Relaxed point defects in CdSe (F-43m)

Each is one defect in a periodic cell, named by the atoms that it adds and removes. Nearby atoms may have rearranged, and its site needn't be the most stable one. Unless it was free, the lattice is the bulk crystal's, which may come from another functional.

One interstitial P atom (Cd27PSe27, charge +1), relaxed in r2SCAN:
55
Lattice="9.2015 0 -9.2015 0 9.2015 -9.2015 9.2015 9.2015 0" pbc="T T T"
Cd 15.311 15.358 -18.308
Se 16.937 16.87 -16.862
Se 10.821 10.785 -16.782
Se 13.812 13.779 -16.804
Cd 15.329 18.358 -15.354
Cd 12.382 9.296 -15.253
Cd 12.243 15.303 -15.281
Se 10.156 14.148 -14.076
Se 10.836 7.742 -13.772
Se 7.63 10.725 -13.835
Se 17.087 13.854 -13.847
Se 13.82 16.823 -13.801
Se 14.165 10.761 -13.709
P 13.496 12.906 -13.078
Cd 11.15 12.392 -12.46
Cd 6.289 6.157 -12.361
Cd 3.124 9.215 -12.295
Cd 9.119 9.155 -12.315
Cd 15.498 9.146 -12.026
Se 13.971 13.648 -10.885
Se 10.778 16.85 -10.78
Se 10.801 4.62 -10.716
Se 7.675 7.652 -10.718
Se 13.811 7.667 -10.69
Se 4.614 10.745 -10.749
Se 10.557 10.679 -10.683
Se 17.103 10.709 -10.698
Se 7.61 13.838 -10.7
Cd 12.28 15.315 -9.268
Cd 9.252 6.156 -9.206
Cd 6.127 9.21 -9.229
Cd 12.265 9.228 -9.219
Cd 15.426 12.093 -9.241
Cd 3.121 12.289 -9.197
Cd 9.139 12.336 -9.158
Cd 0.175 9.175 -9.108
Se 7.555 4.643 -7.824
Se 4.568 7.68 -7.707
Se 10.776 7.671 -7.682
Se 7.701 10.691 -7.706
Se 13.819 10.704 -7.695
Se 10.814 13.785 -7.714
Cd 9.001 3.046 -6.314
Cd 6.111 6.145 -6.179
Cd 0.179 6.218 -6.172
Cd 9.252 9.209 -6.152
Cd 6.366 12.378 -6.207
Cd 3.127 3.067 -6.148
Se 7.55 7.784 -4.678
Se 4.623 4.61 -4.617
Se 10.797 10.716 -4.637
Cd 0.141 3.096 -3.094
Cd 6.142 3.091 -3.075
Cd 3.119 6.143 -3.064
Cd 8.956 6.352 -2.982

One interstitial P atom (Cd27PSe27, charge +3), relaxed in r2SCAN:
55
Lattice="9.2015 0 -9.2015 0 9.2015 -9.2015 9.2015 9.2015 0" pbc="T T T"
Se 13.814 13.765 -16.963
Se 10.783 10.731 -16.861
Se 16.863 16.812 -16.865
Cd 15.229 12.351 -15.237
Se 10.726 7.65 -13.788
Se 13.798 10.637 -13.807
Se 7.692 10.765 -13.754
Se 16.959 13.759 -13.828
Se 13.666 16.569 -13.672
Se 10.993 13.949 -13.624
P 13.244 14.32 -13.251
Cd 12.264 6.135 -12.265
Cd 9.223 9.17 -12.278
Cd 6.646 6.231 -12.224
Cd 12.168 11.773 -12.163
Cd 12.202 18.397 -12.199
Se 13.628 13.936 -11.006
Se 4.609 10.699 -10.785
Se 16.86 10.731 -10.786
Se 7.683 13.787 -10.769
Se 10.739 4.59 -10.744
Se 13.784 7.651 -10.731
Se 10.665 16.944 -10.663
Se 7.709 7.807 -10.576
Se 10.569 10.661 -10.566
Cd 9.244 6.116 -9.241
Cd 2.974 6.231 -9.175
Cd 12.29 9.175 -9.218
Cd 9.14 0.065 -9.139
Cd 6.322 2.931 -9.072
Cd 6.061 9.314 -9.094
Cd 9.096 12.344 -9.09
Se 7.674 4.662 -7.65
Se 4.601 7.631 -7.686
Se 10.574 7.813 -7.716
Se 13.766 10.757 -7.678
Se 10.778 13.786 -7.686
Se 7.574 10.819 -7.574
Cd 12.217 6.238 -6.64
Cd 6.359 0.205 -6.34
Cd 9.117 2.951 -6.281
Cd 0.073 6.128 -6.157
Cd 3.064 3.115 -6.086
Cd 6.091 6.167 -6.088
Cd 3.056 9.125 -6.144
Cd 9.098 9.316 -6.058
Se 4.595 4.613 -4.591
Se 7.681 7.639 -4.601
Se 10.788 10.7 -4.61
Cd 0.079 3.034 -3.072
Cd 6.09 3.114 -3.055
Cd 6.138 9.133 -3.057
Cd 9.161 6.242 -2.962
Cd 3.068 3.034 -0.08
Cd 6.151 6.13 -0.069

One interstitial P atom (Cd27PSe27, charge -2, atomic moments summing to 0.6 μB), relaxed in r2SCAN:
55
Lattice="9.2015 0 -9.2015 0 9.2015 -9.2015 9.2015 9.2015 0" pbc="T T T"
Cd 12.288 12.29 -18.363
Se 13.861 13.804 -17.003
Se 16.898 16.902 -16.866
Se 10.741 10.732 -16.845
Cd 15.291 12.238 -15.192
Cd 12.335 15.362 -15.152
Se 17.143 13.795 -13.869
Se 10.719 7.648 -13.77
Se 13.807 10.361 -13.792
Se 7.698 10.748 -13.777
P 13.792 13.811 -13.821
Se 13.799 17.284 -13.809
Se 10.456 13.801 -13.729
Cd 15.252 15.35 -12.471
Cd 12.316 12.242 -12.41
Cd 6.137 12.268 -12.262
Cd 12.265 6.138 -12.244
Cd 9.182 9.188 -12.234
Se 7.613 7.594 -10.8
Se 10.76 10.722 -10.769
Se 16.871 10.726 -10.754
Se 10.745 4.599 -10.694
Se 13.788 7.628 -10.677
Se 4.626 10.761 -10.679
Se 7.657 13.761 -10.693
Se 10.712 16.902 -10.735
Se 13.75 13.799 -10.612
Cd 9.208 0.045 -9.196
Cd 9.197 6.176 -9.209
Cd 6.177 9.182 -9.221
Cd 12.229 9.187 -9.183
Cd 9.202 12.211 -9.199
Cd 15.321 12.286 -9.241
Cd 6.182 15.341 -9.186
Cd 12.229 15.335 -9.217
Se 7.658 4.599 -7.714
Se 4.614 7.63 -7.724
Se 13.778 10.762 -7.726
Se 10.746 13.76 -7.709
Se 10.774 7.601 -7.619
Se 7.639 10.721 -7.637
Cd 6.181 0.139 -6.196
Cd 6.142 6.137 -6.159
Cd 0.087 6.15 -6.196
Cd 3.04 9.089 -6.178
Cd 9.221 9.193 -6.165
Cd 9.163 3.09 -6.15
Cd 12.271 12.268 -6.138
Se 4.602 4.6 -4.601
Se 7.685 7.647 -4.635
Se 10.708 10.748 -4.627
Cd 3.026 0.136 -3.006
Cd 0.042 3.085 -3.049
Cd 9.114 6.156 -2.997
Cd 6.172 9.079 -3.011

One interstitial P atom (Cd27PSe27, atomic moments summing to 0.6 μB), loosely relaxed in r2SCAN:
55
Lattice="9.2015 0 -9.2015 0 9.2015 -9.2015 9.2015 9.2015 0" pbc="T T T"
Se 13.79 13.579 -17
Se 16.81 16.674 -16.83
Se 10.655 10.759 -16.682
Cd 12.299 15.164 -15.478
Cd 15.365 18.37 -15.363
Cd 12.244 9.157 -15.304
Se 13.96 16.616 -13.982
Se 10.751 7.572 -13.786
Se 7.676 10.658 -13.803
Se 13.825 10.678 -13.834
Se 16.969 13.604 -13.826
Se 10.785 13.761 -13.823
Cd 12.611 18.346 -12.587
Cd 9.231 9.146 -12.273
Cd 15.312 9.166 -12.251
Cd 12.303 12.219 -12.307
Cd 6.232 12.303 -12.294
Cd 15.461 15.181 -12.309
P 11.175 16.527 -11.142
Se 4.766 10.665 -10.854
Se 10.75 4.426 -10.753
Se 7.721 7.555 -10.77
Se 13.791 7.581 -10.754
Se 10.768 10.684 -10.766
Se 7.762 13.818 -10.782
Se 13.812 13.769 -10.792
Se 16.649 10.819 -10.684
Cd 6.223 9.15 -9.254
Cd 3.028 11.964 -9.292
Cd 6.091 15.206 -9.262
Cd 9.241 6.015 -9.236
Cd 3.188 6.205 -9.235
Cd 12.28 9.148 -9.225
Cd 9.26 12.263 -9.24
Cd 6.012 3.159 -9.122
Cd 8.715 0.277 -8.78
Se 10.802 13.838 -7.765
Se 10.766 7.563 -7.72
Se 4.645 7.711 -7.66
Se 7.746 10.682 -7.729
Se 13.8 10.665 -7.67
Se 7.644 4.608 -7.639
Cd 9.269 9.153 -6.193
Cd 6.17 12.186 -6.193
Cd 12.299 12.313 -6.215
Cd 6.148 6.188 -6.109
Cd 9.261 15.223 -6.109
Cd 9.134 3.135 -6.031
Se 10.862 10.677 -4.74
Se 4.645 4.572 -4.632
Se 7.697 7.701 -4.603
Cd 3.067 6.016 -3.058
Cd 9.269 6.189 -3.12
Cd 9.266 12.019 -3.057
Se 1.398 0.174 -1.428

One interstitial P atom (Cd27PSe27, charge +2, atomic moments summing to 0.6 μB), relaxed in r2SCAN:
55
Lattice="9.2015 0 -9.2015 0 9.2015 -9.2015 9.2015 9.2015 0" pbc="T T T"
Cd 15.374 15.34 -18.352
Se 10.771 10.817 -16.854
Se 16.943 16.862 -16.865
Se 13.845 13.775 -16.845
Cd 12.317 15.351 -15.364
Cd 12.231 9.267 -15.348
Cd 15.362 18.361 -15.345
Se 10.343 14.052 -14.039
Se 10.813 7.717 -13.772
Se 7.659 10.722 -13.822
Se 17.015 13.831 -13.822
Se 13.823 16.835 -13.797
Se 14.006 10.794 -13.677
P 13.643 12.975 -13.136
Cd 6.262 6.189 -12.334
Cd 9.118 9.137 -12.303
Cd 11.18 12.407 -12.296
Cd 15.483 9.161 -12.066
Se 13.805 13.54 -10.929
Se 4.615 10.754 -10.76
Se 10.746 16.882 -10.819
Se 10.796 4.631 -10.736
Se 7.656 7.639 -10.696
Se 13.847 7.649 -10.706
Se 17.058 10.738 -10.734
Se 7.67 13.804 -10.725
Se 10.612 10.608 -10.645
Cd 9.255 6.138 -9.212
Cd 0.109 9.193 -9.152
Cd 6.115 9.236 -9.245
Cd 12.354 9.178 -9.169
Cd 15.428 12.112 -9.233
Cd 9.161 12.298 -9.156
Cd 2.907 6.326 -9.085
Se 7.558 4.657 -7.804
Se 4.596 7.727 -7.66
Se 10.768 7.662 -7.688
Se 7.71 10.661 -7.697
Se 13.849 10.717 -7.67
Se 10.8 13.769 -7.689
Cd 9.005 3.054 -6.297
Cd 6.368 12.348 -6.258
Cd 6.106 6.138 -6.152
Cd 3.149 3.072 -6.13
Cd 0.129 6.184 -6.148
Cd 9.276 9.201 -6.136
Se 7.571 7.772 -4.68
Se 4.634 4.608 -4.602
Se 10.796 10.733 -4.642
Cd 3.124 0.039 -3.104
Cd 0.141 3.102 -3.098
Cd 6.158 3.083 -3.079
Cd 3.129 6.148 -3.066
Cd 8.991 6.306 -3.039
Cd 3.123 3.106 -0.029

One interstitial Ni atom (Cd27NiSe27, charge +2, atomic moments summing to 1.8 μB), loosely relaxed in r2SCAN:
55
Lattice="9.2015 0 -9.2015 0 9.2015 -9.2015 9.2015 9.2015 0" pbc="T T T"
Se 10.752 10.699 -16.89
Se 13.826 13.732 -16.934
Se 16.872 16.817 -16.9
Se 16.909 13.73 -13.851
Se 10.729 7.632 -13.817
Se 7.679 10.718 -13.801
Se 13.817 10.669 -13.844
Se 10.833 13.845 -13.77
Se 13.72 16.707 -13.738
Cd 6.364 6.127 -12.307
Cd 9.215 9.164 -12.294
Cd 12.267 12.035 -12.267
Ni 12.278 15.246 -12.325
Se 13.731 13.859 -10.863
Se 10.737 4.564 -10.763
Se 13.794 7.633 -10.755
Se 16.869 10.696 -10.774
Se 10.833 16.779 -10.834
Se 7.693 7.67 -10.715
Se 4.636 10.722 -10.744
Se 10.693 10.68 -10.716
Se 7.662 13.758 -10.746
Cd 6.198 3.021 -9.176
Cd 9.225 6.098 -9.245
Cd 6.139 9.198 -9.198
Cd 12.276 9.166 -9.234
Cd 18.387 9.208 -9.198
Cd 9.176 12.25 -9.198
Cd 3.079 6.109 -9.071
Se 7.67 4.603 -7.683
Se 4.625 7.655 -7.668
Se 10.692 7.673 -7.717
Se 7.652 10.718 -7.676
Se 13.784 10.717 -7.699
Se 10.718 13.754 -7.677
Cd 12.295 6.141 -6.391
Cd 6.219 0.069 -6.23
Cd 9.173 3.025 -6.2
Cd 9.175 9.201 -6.158
Cd 3.076 3.076 -6.139
Cd 6.111 6.11 -6.128
Cd 3.055 9.152 -6.143
Cd 6.122 12.25 -6.144
Cd 9.221 15.318 -6.146
Se 10.724 10.717 -4.657
Se 4.59 4.581 -4.612
Se 7.653 7.652 -4.642
Cd 3.103 0.139 -3.119
Cd 6.122 3.077 -3.095
Cd 3.059 6.121 -3.08
Cd 9.071 6.125 -3.084
Cd 6.122 9.154 -3.079
Cd 9.232 12.241 -3.082
Cd 3.058 3.041 -0.051
Cd 6.125 6.113 -0.046

One interstitial Ni atom (Cd27NiSe27, charge +4), relaxed in r2SCAN:
55
Lattice="9.2015 0 -9.2015 0 9.2015 -9.2015 9.2015 9.2015 0" pbc="T T T"
Se 16.927 16.786 -16.964
Se 10.754 10.735 -16.904
Se 13.84 13.739 -16.928
Cd 12.265 9.213 -15.345
Se 13.821 10.739 -13.852
Se 16.926 13.737 -13.863
Se 10.765 7.648 -13.842
Se 7.707 10.738 -13.806
Se 10.745 13.886 -13.755
Se 13.485 16.379 -13.463
Cd 6.443 6.102 -12.253
Cd 9.258 9.17 -12.317
Cd 12.264 12.123 -12.295
Ni 12.083 15.091 -12.154
Se 10.772 4.57 -10.783
Se 13.814 7.645 -10.794
Se 10.724 10.704 -10.751
Se 16.879 10.735 -10.806
Se 13.685 13.948 -10.832
Se 10.781 16.623 -10.797
Se 7.739 7.697 -10.718
Se 4.615 10.66 -10.745
Se 7.609 13.688 -10.728
Cd 9.276 6.115 -9.266
Cd 12.282 9.158 -9.285
Cd 9.168 0.074 -9.197
Cd 6.232 3.052 -9.183
Cd 6.16 9.195 -9.202
Cd 9.194 12.226 -9.212
Cd 3.043 6.121 -8.924
Se 13.773 10.758 -7.767
Se 7.679 4.653 -7.711
Se 10.728 7.686 -7.72
Se 7.675 10.699 -7.681
Se 4.636 7.692 -7.649
Se 10.708 13.69 -7.63
Cd 6.49 0.318 -6.533
Cd 12.257 6.096 -6.393
Cd 9.159 3.066 -6.221
Cd 9.199 9.199 -6.164
Cd 6.163 12.253 -6.176
Cd 3.088 3.036 -6.089
Cd 0.053 6.126 -6.131
Cd 6.106 6.122 -6.131
Se 7.634 7.685 -4.66
Se 4.606 4.57 -4.624
Se 10.757 10.65 -4.623
Cd 6.069 3.031 -3.1
Cd 0.075 3.055 -3.111
Cd 3.079 6.126 -3.107
Cd 8.913 6.121 -3.057
Cd 6.111 9.205 -3.1
Cd 3.04 0.043 -3.028
Cd 3.088 3.054 -0.067
Cd 6.097 6.116 -0.076

One interstitial Ni atom (Cd27NiSe27, charge +1, atomic moments summing to 0.9 μB), relaxed in r2SCAN:
55
Lattice="9.2015 0 -9.2015 0 9.2015 -9.2015 9.2015 9.2015 0" pbc="T T T"
Se 10.732 10.741 -16.855
Se 13.828 13.726 -16.941
Se 16.841 16.829 -16.865
Se 16.917 13.723 -13.856
Se 10.726 7.639 -13.817
Se 7.676 10.738 -13.798
Se 13.819 10.665 -13.846
Se 13.757 16.792 -13.772
Se 10.774 13.861 -13.742
Ni 12.759 14.799 -12.783
Cd 6.313 6.112 -12.336
Cd 9.2 9.171 -12.289
Cd 12.274 12.079 -12.284
Se 10.736 4.569 -10.76
Se 13.792 7.642 -10.752
Se 4.602 10.692 -10.766
Se 16.834 10.741 -10.757
Se 13.727 13.857 -10.794
Se 7.674 7.651 -10.733
Se 10.704 10.689 -10.727
Se 7.661 13.769 -10.749
Se 10.667 16.912 -10.687
Cd 9.136 0.053 -9.157
Cd 6.153 3.077 -9.205
Cd 9.218 6.109 -9.234
Cd 2.999 6.18 -9.174
Cd 6.121 9.192 -9.21
Cd 12.272 9.176 -9.219
Cd 9.182 12.261 -9.2
Se 7.66 4.612 -7.675
Se 4.596 7.646 -7.685
Se 10.714 7.654 -7.696
Se 7.667 10.695 -7.69
Se 13.784 10.735 -7.695
Se 10.732 13.767 -7.685
Cd 12.32 6.12 -6.329
Cd 6.199 0.072 -6.21
Cd 9.194 3.079 -6.161
Cd 3.049 9.164 -6.158
Cd 6.132 12.235 -6.156
Cd 9.221 15.32 -6.157
Cd 3.06 3.068 -6.129
Cd 6.111 6.138 -6.129
Cd 9.191 9.193 -6.14
Se 4.593 4.582 -4.613
Se 7.663 7.648 -4.618
Se 10.748 10.691 -4.625
Cd 6.109 3.069 -3.073
Cd 3.063 6.12 -3.084
Cd 6.137 9.167 -3.072
Cd 9.236 12.224 -3.079
Cd 9.151 6.182 -3.014
Cd 12.228 9.185 -3.044
Cd 3.055 3.022 -0.052
Cd 6.131 6.123 -0.039

One interstitial Ni atom (Cd27NiSe27, charge +3, atomic moments summing to 2.4 μB), loosely relaxed in r2SCAN:
55
Lattice="9.2015 0 -9.2015 0 9.2015 -9.2015 9.2015 9.2015 0" pbc="T T T"
Se 10.773 10.703 -16.881
Se 13.826 13.742 -16.914
Se 16.877 16.793 -16.903
Se 13.836 10.681 -13.86
Se 16.89 13.742 -13.851
Se 10.747 7.619 -13.827
Se 7.692 10.708 -13.785
Se 10.884 13.914 -13.683
Se 13.707 16.717 -13.731
Cd 6.342 6.121 -12.289
Cd 9.243 9.14 -12.293
Cd 12.276 12.045 -12.297
Ni 12.259 15.384 -12.28
Se 13.658 13.914 -10.912
Se 10.742 4.563 -10.765
Se 13.801 7.62 -10.772
Se 16.865 10.698 -10.799
Se 10.805 16.734 -10.83
Se 7.696 7.668 -10.725
Se 4.622 10.707 -10.732
Se 10.715 10.678 -10.737
Se 7.648 13.731 -10.736
Cd 9.24 6.112 -9.258
Cd 12.275 9.143 -9.262
Cd 6.159 9.201 -9.207
Cd 9.202 12.234 -9.22
Cd 9.124 0.069 -9.139
Cd 6.246 2.956 -9.127
Cd 3.077 6.111 -9.02
Se 7.681 4.612 -7.69
Se 4.641 7.664 -7.673
Se 10.704 7.67 -7.719
Se 7.673 10.716 -7.692
Se 13.767 10.705 -7.709
Se 10.717 13.734 -7.672
Cd 12.27 6.123 -6.363
Cd 6.275 0.111 -6.288
Cd 9.134 2.978 -6.233
Cd 9.19 9.201 -6.174
Cd 6.148 12.243 -6.171
Cd 3.071 3.061 -6.123
Cd 0.029 6.104 -6.135
Cd 6.111 6.11 -6.13
Cd 3.075 9.147 -6.131
Se 7.651 7.665 -4.661
Se 4.603 4.564 -4.623
Se 10.714 10.71 -4.645
Cd 3.067 0.139 -3.086
Cd 0.029 3.066 -3.092
Cd 6.102 3.056 -3.087
Cd 3.07 6.099 -3.094
Cd 8.997 6.11 -3.092
Cd 6.109 9.148 -3.095
Cd 6.111 6.104 -0.054
Cd 3.069 3.063 -0.048

One interstitial Ni atom (Cd64NiSe64), relaxed in r2SCAN:
129
Lattice="-12.2687 0 12.2687 0 12.2687 12.2687 -12.2687 12.2687 0" pbc="T T T"
Cd -0.056 0.049 0.055
Cd -9.271 9.208 0.119
Cd -6.132 3.121 3.04
Cd -3.064 0.036 3.064
Cd -9.199 6.12 3.101
Cd -12.293 9.21 3.106
Cd -6.13 9.206 3.078
Cd -9.205 12.269 3.065
Se -4.593 4.627 4.594
Se -7.668 7.672 4.607
Se -10.736 10.74 4.604
Se -13.794 13.825 4.6
Cd -6.081 0.078 6.081
Cd -9.2 3.073 6.137
Cd -3.039 3.121 6.132
Cd -12.27 6.136 6.141
Cd -6.137 6.141 6.139
Cd -15.337 9.213 6.131
Cd -9.205 9.208 6.139
Cd -3.075 9.206 6.131
Cd -12.274 12.278 6.131
Cd -6.136 12.275 6.137
Se -7.668 4.603 7.669
Se -10.736 7.668 7.669
Se -4.605 7.673 7.669
Se -13.803 10.739 7.664
Se -7.669 10.737 7.67
Se -16.836 13.846 7.66
Se -10.735 13.802 7.664
Se -13.769 16.915 7.676
Cd -9.156 0.014 9.158
Cd -12.26 3.073 9.198
Cd -6.135 3.073 9.201
Cd -15.335 6.145 9.197
Cd -9.201 6.14 9.202
Cd -3.097 6.12 9.199
Cd -12.268 9.21 9.199
Cd -6.137 9.208 9.205
Cd -15.342 12.276 9.193
Cd -9.202 12.275 9.202
Cd -3.064 12.27 9.205
Cd -12.294 15.316 9.189
Cd -9.222 18.25 9.219
Cd -0.115 9.208 9.269
Se -10.735 4.604 10.736
Se -13.801 7.673 10.73
Se -7.668 7.668 10.736
Se -16.873 10.733 10.721
Se -10.734 10.737 10.734
Se -4.603 10.74 10.737
Se -19.931 13.81 10.734
Se -13.815 13.793 10.737
Se -7.664 13.802 10.736
Se -16.879 16.859 10.744
Se -10.769 16.811 10.768
Se -13.873 19.907 10.773
Cd -15.353 3.114 12.258
Cd -9.198 3.073 12.26
Cd -12.264 6.149 12.264
Cd -6.139 6.135 12.269
Cd -15.333 9.219 12.257
Cd -9.198 9.21 12.268
Cd -3.104 9.21 12.292
Cd -18.405 12.269 12.254
Cd -12.267 12.275 12.267
Cd -6.131 12.279 12.274
Cd -15.339 15.336 12.274
Cd -9.19 15.318 12.294
Cd -12.266 18.421 12.267
Se -13.801 4.619 13.802
Se -16.886 7.684 13.778
Se -10.73 7.673 13.801
Se -19.934 10.733 13.807
Se -13.8 10.739 13.8
Se -7.664 10.739 13.803
Se -23.004 13.815 13.81
Se -16.875 13.79 13.798
Se -10.738 13.794 13.815
Se -4.6 13.826 13.795
Se -19.939 16.865 13.802
Se -13.801 16.864 13.801
Se -7.677 16.914 13.771
Se -16.882 19.925 13.816
Se -13.809 22.996 13.81
Se -10.774 19.907 13.876
Cd -9.196 6.144 15.333
Cd -15.33 6.173 15.331
Cd -12.257 9.219 15.332
Cd -6.129 9.213 15.336
Cd -15.333 12.273 15.334
Cd -9.192 12.277 15.341
Cd -18.402 15.335 15.329
Cd -12.274 15.337 15.339
Cd -15.335 18.397 15.335
Cd -12.258 3.112 15.352
Se -7.66 13.846 16.837
Se -13.776 7.684 16.886
Se -16.87 10.743 16.871
Se -10.721 10.734 16.872
Se -19.935 13.793 16.857
Se -13.797 13.791 16.876
Se -22.998 16.912 16.902
Se -16.866 16.856 16.866
Se -10.745 16.858 16.882
Se -19.919 19.931 16.861
Se -13.817 19.925 16.883
Se -16.851 23.017 16.851
Cd -12.252 12.271 18.406
Cd -21.474 15.328 18.385
Cd -15.329 15.335 18.403
Cd -18.397 18.399 18.397
Cd -21.409 21.506 18.387
Cd -24.481 18.493 18.464
Se -13.805 10.734 19.935
Se -16.858 13.794 19.936
Se -10.733 13.811 19.933
Se -19.918 16.833 19.918
Se -13.804 16.866 19.941
Se -16.862 19.932 19.921
Se -19.873 23.071 19.872
Se -22.869 20.012 20.032
Cd -18.391 21.506 21.41
Cd -18.385 15.329 21.476
Ni -22.117 21.126 22.125
Se -20.034 20.01 22.868
Se -13.81 13.818 23.005
Se -16.904 16.914 23
Se -22.988 23.092 22.987
Cd -18.467 18.493 24.485
